Relaxed structures: Pm-3m FeCo(110) on P-3m1 Ta2C(0001)

4 cells of FeCo(110) on 5 of Ta2C(0001), with [001] along [1-100]; the film is strained by −3.0% and −5.0% in the plane and +4.4% along its normal. The learned potential PET-MAD placed the film on the substrate, for up to three pairs of terminations. DFT then relaxed up to 6 Å on each side of the interface, with the rest of the substrate held and the rest of the film rigid, and the same atoms of each slab alone.

The interface (15 C, 24 Co, 24 Fe and 30 Ta atoms), relaxed in r2SCAN+rVV10:
93
Lattice="0 5.3739 0 -7.7565 -2.6869 0 0 0 38.4" pbc="T T F"
Ta -6.204 -1.787 6.662
Ta -7.755 0.9 6.662
Ta -4.653 0.9 6.662
Ta -1.55 0.9 6.662
Ta -3.101 3.587 6.662
C -7.752 -2.683 7.928
C -6.201 0.004 7.928
C -3.098 0.004 7.928
C -4.649 2.691 7.928
C -1.547 2.691 7.928
Ta -7.752 -0.892 9.174
Ta -4.649 -0.892 9.174
Ta -6.2 1.795 9.174
Ta -3.098 1.795 9.174
Ta -1.546 4.482 9.174
Ta -6.205 -1.791 11.589
Ta -4.654 0.896 11.589
Ta -1.551 0.896 11.589
Ta -3.103 3.583 11.589
Ta 0 3.583 11.589
C -6.205 0 12.842
C -3.103 0 12.842
C 0 0 12.842
C -4.654 2.687 12.842
C -1.551 2.687 12.842
Ta -4.654 -0.896 14.094
Ta -6.205 1.791 14.094
Ta -3.103 1.791 14.094
Ta 0 1.791 14.094
Ta -1.551 4.478 14.094
Ta -6.21 -1.786 16.533
Ta -4.649 0.902 16.532
Ta -3.099 3.597 16.53
Ta -0.004 3.596 16.53
Ta -1.552 0.896 16.551
C -6.196 0.005 17.762
C -3.098 0.012 17.797
C -0.007 0.011 17.796
C -4.664 2.693 17.761
C -1.552 2.703 17.762
Ta -4.635 -0.911 19.03
Ta -7.748 -0.841 19.015
Ta -6.223 1.778 19.028
Ta -3.112 1.849 19.015
Ta -1.551 4.444 19.099
Fe -7.325 -1.909 21.292
Fe -3.482 0.775 21.293
Fe -7.389 0.86 21.281
Co -1.529 2.188 21.308
Fe -3.428 3.548 21.284
Co -5.458 -0.455 21.371
Co -5.353 2.227 21.363
Co -1.526 -0.459 21.534
Fe -5.404 -1.82 23.377
Co -7.347 -0.482 23.384
Co -3.471 -0.486 23.411
Fe -5.405 0.868 23.379
Fe -1.526 0.885 23.421
Co -7.337 2.201 23.41
Co -3.463 2.206 23.381
Fe -1.526 3.533 23.4
Fe -7.339 -1.819 25.432
Co -5.402 -0.477 25.43
Co -1.523 -0.479 25.44
Fe -7.34 0.866 25.432
Fe -3.464 0.868 25.433
Co -5.401 2.21 25.431
Co -1.523 2.211 25.448
Fe -3.464 3.553 25.431
Fe -5.403 -1.819 27.477
Co -7.342 -0.476 27.477
Co -3.464 -0.476 27.477
Fe -5.403 0.868 27.477
Fe -1.525 0.868 27.477
Co -7.342 2.211 27.477
Co -3.464 2.211 27.477
Fe -1.525 3.555 27.477
Fe -7.342 -1.819 29.565
Co -5.403 -0.476 29.565
Co -1.525 -0.476 29.565
Fe -7.342 0.868 29.565
Fe -3.464 0.868 29.565
Co -5.403 2.211 29.565
Co -1.525 2.211 29.565
Fe -3.464 3.555 29.565
Fe -5.403 -1.819 31.653
Co -7.342 -0.476 31.653
Co -3.464 -0.476 31.653
Fe -5.403 0.868 31.653
Fe -1.525 0.868 31.653
Co -7.342 2.211 31.653
Co -3.464 2.211 31.653
Fe -1.525 3.555 31.653

The strained slab of Pm-3m FeCo(110) alone (24 Co and 24 Fe atoms), relaxed in r2SCAN+rVV10:
48
Lattice="0 5.3739 0 -7.7565 -2.6869 0 0 0 24" pbc="T T F"
Fe -7.341 -1.806 6.86
Fe -7.341 0.881 6.86
Fe -3.462 0.881 6.86
Fe -3.462 3.568 6.86
Co -5.402 -0.463 6.993
Co -1.523 -0.463 6.993
Co -5.402 2.224 6.993
Co -1.523 2.224 6.993
Fe -5.402 -1.806 8.938
Co -7.341 -0.463 8.947
Co -3.462 -0.463 8.947
Fe -5.402 0.881 8.938
Fe -1.523 0.881 8.938
Co -7.341 2.224 8.947
Co -3.462 2.224 8.947
Fe -1.523 3.568 8.938
Fe -7.341 -1.806 10.995
Co -5.402 -0.463 11
Co -1.524 -0.463 11
Fe -7.341 0.881 10.995
Fe -3.463 0.881 10.995
Co -5.402 2.224 11
Co -1.524 2.224 11
Fe -3.463 3.568 10.995
Fe -5.402 -1.806 13.044
Co -7.341 -0.463 13.044
Co -3.463 -0.463 13.044
Fe -5.402 0.881 13.044
Fe -1.524 0.881 13.044
Co -7.341 2.224 13.044
Co -3.463 2.224 13.044
Fe -1.524 3.568 13.044
Fe -7.341 -1.806 15.132
Co -5.402 -0.463 15.132
Co -1.524 -0.463 15.132
Fe -7.341 0.881 15.132
Fe -3.463 0.881 15.132
Co -5.402 2.224 15.132
Co -1.524 2.224 15.132
Fe -3.463 3.568 15.132
Fe -5.402 -1.806 17.219
Co -7.341 -0.463 17.219
Co -3.463 -0.463 17.219
Fe -5.402 0.881 17.219
Fe -1.524 0.881 17.219
Co -7.341 2.224 17.219
Co -3.463 2.224 17.219
Fe -1.524 3.568 17.219
